Relaxed structures: Pbcn Mo2C(101) on P21/m V2O5(001)

1 cell of Mo2C(101) on 2 of V2O5(001), with [010] along [100]; the film is strained by +3.3% and +1.0% in the plane and −1.7% along its normal. The learned potential PET-MAD placed the film on the substrate, for up to three pairs of terminations. DFT then relaxed up to 6 Å on each side of the interface, with the rest of the substrate held and the rest of the film rigid, and the same atoms of each slab alone.

The interface (14 C, 28 Mo, 60 O and 24 V atoms), relaxed in r2SCAN+rVV10:
126
Lattice="0 6.2482 0 -7.0981 0 0 0 0 46.08" pbc="T T F"
O -4.433 1.88 6.806
O -0.884 1.88 6.806
O -4.438 5.883 8.187
O -0.889 5.883 8.187
V -4.435 1.484 8.31
V -0.886 1.484 8.31
O -6.213 1.509 8.922
O -2.664 1.509 8.922
O -4.439 3.382 9.052
O -0.889 3.382 9.052
V -4.439 4.907 9.607
V -0.89 4.907 9.607
O -6.213 5.21 10.069
O -2.664 5.21 10.069
O -4.439 0.82 10.55
O -0.89 0.82 10.55
V -6.215 1.134 10.996
V -2.665 1.134 10.996
O -6.213 2.663 11.525
O -2.664 2.663 11.525
O -4.439 4.529 11.696
O -0.89 4.529 11.696
V -6.214 4.567 12.3
V -2.665 4.567 12.3
O -6.211 0.152 12.427
O -2.662 0.152 12.427
O -4.436 1.953 13.797
O -0.887 1.953 13.797
O -6.211 4.147 13.808
O -2.662 4.147 13.808
O -4.436 5.948 15.178
O -0.887 5.948 15.178
V -4.436 1.554 15.323
V -0.887 1.554 15.323
O -6.211 1.559 15.923
O -2.662 1.559 15.923
O -4.436 3.425 16.077
O -0.887 3.425 16.077
V -4.436 4.974 16.608
V -0.887 4.974 16.608
O -6.211 5.287 17.079
O -2.662 5.287 17.079
O -4.436 0.85 17.523
O -0.887 0.85 17.523
V -6.211 1.163 17.994
V -2.662 1.163 17.994
O -6.211 2.712 18.525
O -2.662 2.712 18.525
O -4.436 4.577 18.679
O -0.887 4.577 18.679
V -6.211 4.583 19.279
V -2.662 4.583 19.279
O -6.211 0.189 19.423
O -2.662 0.189 19.423
O -4.436 1.99 20.794
O -0.887 1.99 20.794
O -6.211 4.184 20.804
O -2.662 4.184 20.804
O -4.447 5.998 22.201
O -0.877 6.008 22.247
V -0.88 1.648 22.311
V -4.448 1.689 22.322
O -6.217 1.581 22.983
O -2.661 1.57 22.965
O -4.444 3.469 23.043
O -0.878 3.447 23.056
V -4.452 5.034 23.553
V -0.86 4.988 23.596
O -6.185 5.275 24.172
O -2.679 5.263 24.15
O -4.449 0.858 24.598
O -0.884 0.829 24.677
V -2.662 1.088 24.891
V -6.222 1.093 24.983
O -2.63 2.677 25.531
O -0.862 4.643 25.574
O -6.237 2.66 25.651
O -4.454 4.5 25.732
V -2.673 4.404 25.962
V -6.238 4.417 26.123
O -2.861 0.192 26.593
O -6.031 0.169 26.686
Mo -4.453 0.994 27.735
O -2.221 4.27 27.71
O -6.463 4.227 27.889
Mo -2.332 6.066 28.63
C -0.804 1.187 28.822
C -4.366 2.7 28.865
Mo -2.278 2.678 28.867
Mo -6.385 5.99 28.96
Mo -6.422 2.651 29.32
Mo -4.213 1.108 30.364
Mo -4.177 4.153 30.407
C -6.296 4.388 30.557
C -2.749 5.802 30.648
Mo -1.264 1.12 30.943
Mo -1.307 4.272 30.926
Mo -6.159 2.751 32.017
Mo -6.194 5.883 32.012
C -4.722 1.162 32.383
C -1.157 2.743 32.369
Mo -3.269 2.742 32.618
Mo -3.225 5.917 32.661
Mo -1.009 1.165 33.782
Mo -1.014 4.304 33.809
C -3.107 4.288 34.077
C -6.65 5.868 34.079
Mo -5.199 4.286 34.34
Mo -5.207 1.164 34.375
Mo -2.961 2.793 35.543
Mo -2.952 5.88 35.461
C -1.534 1.194 35.792
C -5.059 2.738 35.799
Mo -0.038 2.722 36.073
Mo -0.09 5.875 36.078
Mo -4.837 1.104 37.262
Mo -4.872 4.298 37.269
C -6.992 4.331 37.521
C -3.43 5.831 37.586
Mo -2.01 4.337 37.682
Mo -1.948 1.076 37.793
Mo -6.746 6.107 38.691
Mo -7.036 2.715 38.789
Mo -4.011 2.705 39.111
C -1.969 2.792 39.105
C -5.503 1.338 39.34

The strained slab of Pbcn Mo2C(101) alone (14 C and 28 Mo atoms), relaxed in r2SCAN+rVV10:
42
Lattice="0 6.2482 0 -7.0981 0 0 0 0 25.6" pbc="T T F"
Mo -4.465 0.793 7.059
C -0.816 1.231 7.786
C -4.389 2.673 7.885
Mo -2.276 6.025 7.885
Mo -2.27 2.689 8.078
Mo -6.431 2.576 8.471
Mo -6.482 6.079 8.512
Mo -4.212 4.236 9.361
Mo -4.208 1.119 9.529
C -6.297 4.3 9.72
C -2.731 5.812 9.814
Mo -1.308 4.206 9.973
Mo -1.296 1.168 10.091
Mo -6.166 2.755 11.214
Mo -6.145 5.838 11.192
C -1.158 2.76 11.52
C -4.733 1.158 11.552
Mo -3.259 2.732 11.799
Mo -3.269 5.862 11.809
Mo -1.018 1.152 12.943
Mo -1.024 4.291 12.97
C -3.117 4.274 13.238
C -6.659 5.854 13.24
Mo -5.216 1.151 13.536
Mo -5.208 4.272 13.501
Mo -2.962 5.867 14.622
Mo -2.97 2.78 14.704
C -1.544 1.181 14.954
C -5.068 2.725 14.96
Mo -0.047 2.708 15.234
Mo -0.099 5.862 15.239
Mo -4.847 1.09 16.423
Mo -4.881 4.285 16.43
C -7.001 4.317 16.682
C -3.44 5.818 16.747
Mo -2.02 4.324 16.843
Mo -1.957 1.062 16.954
Mo -6.755 6.094 17.852
Mo -7.045 2.702 17.95
Mo -4.02 2.692 18.272
C -1.979 2.778 18.267
C -5.512 1.325 18.502

The interface (14 C, 28 Mo, 60 O and 24 V atoms), relaxed in r2SCAN+rVV10:
126
Lattice="0 6.2482 0 -7.0981 0 0 0 0 46.08" pbc="T T F"
O -4.433 1.88 6.808
O -0.884 1.88 6.808
O -4.438 5.883 8.189
O -0.889 5.883 8.189
V -4.435 1.484 8.312
V -0.886 1.484 8.312
O -6.213 1.509 8.924
O -2.664 1.509 8.924
O -4.439 3.382 9.054
O -0.889 3.382 9.054
V -4.439 4.907 9.609
V -0.89 4.907 9.609
O -6.213 5.21 10.071
O -2.664 5.21 10.071
O -4.439 0.82 10.552
O -0.89 0.82 10.552
V -6.215 1.134 10.998
V -2.665 1.134 10.998
O -6.213 2.663 11.527
O -2.664 2.663 11.527
O -4.439 4.529 11.698
O -0.89 4.529 11.698
V -6.214 4.567 12.303
V -2.665 4.567 12.303
O -6.211 0.152 12.429
O -2.662 0.152 12.429
O -4.436 1.953 13.8
O -0.887 1.953 13.8
O -6.211 4.147 13.81
O -2.662 4.147 13.81
O -4.436 5.948 15.181
O -0.887 5.948 15.181
V -4.436 1.554 15.325
V -0.887 1.554 15.325
O -6.211 1.559 15.925
O -2.662 1.559 15.925
O -4.436 3.425 16.079
O -0.887 3.425 16.079
V -4.436 4.974 16.61
V -0.887 4.974 16.61
O -6.211 5.287 17.081
O -2.662 5.287 17.081
O -4.436 0.85 17.525
O -0.887 0.85 17.525
V -6.211 1.163 17.996
V -2.662 1.163 17.996
O -6.211 2.712 18.527
O -2.662 2.712 18.527
O -4.436 4.577 18.681
O -0.887 4.577 18.681
V -6.211 4.583 19.281
V -2.662 4.583 19.281
O -6.211 0.189 19.425
O -2.662 0.189 19.425
O -4.436 1.99 20.796
O -0.887 1.99 20.796
O -6.211 4.184 20.806
O -2.662 4.184 20.806
O -4.451 5.993 22.17
O -0.882 5.997 22.201
V -0.866 1.63 22.311
V -4.457 1.694 22.326
O -6.209 1.591 22.897
O -2.67 1.568 22.976
O -4.447 3.485 23.047
O -0.884 3.453 23.021
V -4.46 5.057 23.533
V -0.867 4.988 23.557
O -2.681 5.272 24.113
O -6.199 5.284 24.159
O -4.465 0.82 24.603
O -0.866 0.854 24.617
V -2.663 1.081 24.945
V -6.217 1.007 25.167
O -2.674 2.662 25.543
O -0.873 4.561 25.503
O -6.219 2.603 25.708
O -4.468 4.529 25.712
V -2.696 4.428 25.917
V -6.259 4.402 26.085
O -2.671 0.179 26.551
O -6.222 0.119 26.695
O -2.253 4.259 27.644
O -6.543 4.233 27.831
Mo -2.218 6.128 28.489
C -0.834 1.331 28.684
Mo -2.424 2.722 28.823
C -4.405 2.759 28.897
Mo -6.635 5.947 28.967
Mo -6.393 2.642 29.194
Mo -4.318 1.039 30.169
Mo -4.288 4.208 30.405
C -6.372 4.363 30.454
C -2.806 5.81 30.463
Mo -1.323 1.131 30.813
Mo -1.364 4.299 30.795
Mo -6.194 2.736 31.939
Mo -6.25 5.919 31.871
C -4.722 1.154 32.181
C -1.186 2.749 32.227
Mo -3.286 2.744 32.511
Mo -3.225 5.921 32.521
Mo -1.032 1.166 33.639
Mo -1.038 4.305 33.667
C -3.131 4.289 33.935
C -6.674 5.869 33.937
Mo -5.231 1.165 34.233
Mo -5.222 4.287 34.197
Mo -2.969 2.763 35.377
Mo -2.967 5.868 35.355
C -5.077 2.753 35.616
C -1.552 1.176 35.671
Mo -0.063 2.722 35.916
Mo -0.112 5.872 35.944
Mo -4.936 1.208 37.082
Mo -4.922 4.219 37.15
C -7.024 4.276 37.391
C -3.487 5.842 37.367
Mo -2.008 4.287 37.596
Mo -1.981 1.106 37.703
Mo -6.752 6.024 38.563
Mo -6.976 2.612 38.678
C -1.924 2.768 39.026
Mo -3.953 2.759 39.085
Mo -4.175 5.938 39.213
C -5.465 1.294 39.334

The strained slab of Pbcn Mo2C(101) alone (14 C and 28 Mo atoms), relaxed in r2SCAN+rVV10:
42
Lattice="0 6.2482 0 -7.0981 0 0 0 0 24" pbc="T T F"
C -0.812 1.356 6.557
Mo -2.07 5.965 6.717
C -4.381 2.812 6.854
Mo -2.347 2.768 6.89
Mo -6.382 2.661 7.21
Mo -6.603 6.091 7.365
Mo -4.295 1.123 8.226
Mo -4.287 4.327 8.275
C -6.368 4.307 8.512
C -2.785 5.884 8.554
Mo -1.341 1.252 8.817
Mo -1.367 4.26 8.791
Mo -6.206 2.782 9.993
Mo -6.195 5.9 9.969
C -4.747 1.191 10.239
C -1.194 2.787 10.314
Mo -3.297 2.77 10.573
Mo -3.268 5.926 10.57
Mo -1.062 1.191 11.704
Mo -1.067 4.33 11.731
C -3.16 4.313 11.999
C -6.703 5.893 12.001
Mo -5.26 1.19 12.297
Mo -5.252 4.311 12.261
Mo -2.999 2.788 13.441
Mo -2.997 5.892 13.419
C -1.581 1.2 13.735
C -5.106 2.778 13.68
Mo -0.092 2.746 13.98
Mo -0.141 5.896 14.009
Mo -4.966 1.233 15.146
Mo -4.951 4.243 15.214
C -3.516 5.867 15.431
C -7.053 4.3 15.455
Mo -2.037 4.311 15.66
Mo -2.01 1.131 15.767
Mo -6.782 6.049 16.628
Mo -7.005 2.637 16.742
Mo -3.982 2.784 17.149
C -1.954 2.792 17.09
Mo -4.204 5.962 17.277
C -5.494 1.318 17.398

The interface (14 C, 28 Mo, 60 O and 24 V atoms), relaxed in r2SCAN+rVV10:
126
Lattice="0 6.2482 0 -7.0981 0 0 0 0 48" pbc="T T F"
O -4.433 1.88 7.444
O -0.884 1.88 7.444
O -4.438 5.883 8.825
O -0.889 5.883 8.825
V -4.435 1.484 8.948
V -0.886 1.484 8.948
O -6.213 1.509 9.56
O -2.664 1.509 9.56
O -4.439 3.382 9.69
O -0.889 3.382 9.69
V -4.439 4.907 10.245
V -0.89 4.907 10.245
O -6.213 5.21 10.707
O -2.664 5.21 10.707
O -4.439 0.82 11.188
O -0.89 0.82 11.188
V -6.215 1.134 11.634
V -2.665 1.134 11.634
O -6.213 2.663 12.163
O -2.664 2.663 12.163
O -4.439 4.529 12.335
O -0.89 4.529 12.335
V -6.214 4.567 12.939
V -2.665 4.567 12.939
O -6.211 0.152 13.065
O -2.662 0.152 13.065
O -4.436 1.953 14.436
O -0.887 1.953 14.436
O -6.211 4.147 14.446
O -2.662 4.147 14.446
O -4.436 5.948 15.817
O -0.887 5.948 15.817
V -4.436 1.554 15.961
V -0.887 1.554 15.961
O -6.211 1.559 16.561
O -2.662 1.559 16.561
O -4.436 3.425 16.715
O -0.887 3.425 16.715
V -4.436 4.974 17.246
V -0.887 4.974 17.246
O -6.211 5.287 17.717
O -2.662 5.287 17.717
O -4.436 0.85 18.161
O -0.887 0.85 18.161
V -6.211 1.163 18.632
V -2.662 1.163 18.632
O -6.211 2.712 19.163
O -2.662 2.712 19.163
O -4.436 4.577 19.317
O -0.887 4.577 19.317
V -6.211 4.583 19.917
V -2.662 4.583 19.917
O -6.211 0.189 20.061
O -2.662 0.189 20.061
O -4.436 1.99 21.432
O -0.887 1.99 21.432
O -6.211 4.184 21.442
O -2.662 4.184 21.442
O -4.442 5.998 22.825
O -0.875 5.999 22.834
V -0.872 1.63 22.949
V -4.45 1.685 22.959
O -6.202 1.591 23.571
O -2.667 1.576 23.604
O -4.424 3.481 23.696
O -0.896 3.457 23.661
V -4.413 5.05 24.193
V -0.905 4.995 24.2
O -6.199 5.277 24.781
O -2.667 5.303 24.751
O -4.447 0.819 25.239
O -0.877 0.881 25.206
V -2.658 1.158 25.576
V -6.219 1.089 25.674
O -6.191 2.662 26.244
O -0.892 4.551 26.171
O -2.674 2.669 26.253
O -4.415 4.571 26.366
V -6.191 4.468 26.618
V -2.614 4.48 26.793
O -2.598 0.169 27.125
O -6.309 0.152 27.213
O -6.504 4.278 28.382
O -2.368 4.322 28.448
Mo -2.589 0.063 29.154
C -0.939 1.385 29.283
Mo -6.568 6.165 29.346
C -4.547 0.013 29.437
Mo -6.81 2.865 29.681
Mo -4.659 1.724 30.662
C -6.711 4.779 30.916
Mo -4.571 4.819 30.89
C -3.192 3.221 30.959
Mo -1.788 1.677 31.189
Mo -1.714 4.724 31.269
Mo -6.542 0.061 32.395
Mo -6.579 3.191 32.363
C -1.554 0.096 32.633
C -5.111 1.635 32.666
Mo -3.658 0.069 32.966
Mo -3.632 3.138 33.033
Mo -1.412 1.664 34.078
Mo -1.417 4.794 34.104
C -7.052 3.217 34.41
C -3.51 4.797 34.408
Mo -5.609 1.672 34.706
Mo -5.601 4.799 34.671
Mo -3.363 0.097 35.836
Mo -3.339 3.217 35.825
C -5.47 0.083 36.111
C -1.893 1.662 36.087
Mo -0.464 0.072 36.417
Mo -0.487 3.229 36.437
Mo -5.331 1.67 37.53
Mo -5.322 4.894 37.653
C -3.888 3.284 37.81
C -0.334 4.772 37.937
Mo -2.435 1.667 38.077
Mo -2.432 4.876 38.194
Mo -0.202 0.228 39.161
Mo -0.154 3.04 39.174
Mo -4.351 0.136 39.588
C -2.231 0.08 39.719
C -5.804 1.631 39.747
Mo -4.323 3.051 39.741
Mo -2.149 1.925 40.548

The strained slab of Pbcn Mo2C(101) alone (14 C and 28 Mo atoms), relaxed in r2SCAN+rVV10:
42
Lattice="0 6.2482 0 -7.0981 0 0 0 0 25.6" pbc="T T F"
C -1.054 1.46 7.074
C -4.684 0.025 7.311
Mo -2.632 0.153 7.376
Mo -6.699 0.077 7.631
Mo -6.952 2.975 7.723
Mo -4.691 1.751 8.636
Mo -4.632 4.742 8.716
C -3.201 3.22 8.87
C -6.757 4.746 8.892
Mo -1.78 1.698 9.111
Mo -1.767 4.744 9.156
Mo -6.541 3.228 10.346
Mo -6.58 0.047 10.37
C -1.58 0.075 10.621
C -5.121 1.632 10.627
Mo -3.655 0.062 10.919
Mo -3.657 3.152 10.97
Mo -1.433 1.668 12.049
Mo -1.434 4.782 12.095
C -7.07 3.211 12.369
C -3.527 4.791 12.367
Mo -5.619 4.793 12.629
Mo -5.627 1.666 12.665
Mo -3.38 0.091 13.795
Mo -3.357 3.211 13.783
C -1.91 1.656 14.045
C -5.488 0.077 14.069
Mo -0.482 0.066 14.375
Mo -0.504 3.222 14.395
Mo -5.348 1.664 15.488
Mo -5.34 4.888 15.612
C -3.906 3.278 15.769
C -0.351 4.766 15.896
Mo -2.453 1.66 16.036
Mo -2.449 4.87 16.153
Mo -0.22 0.221 17.119
Mo -0.172 3.034 17.133
Mo -4.369 0.13 17.546
C -2.249 0.074 17.678
C -5.822 1.625 17.706
Mo -4.341 3.045 17.7
Mo -2.167 1.919 18.507
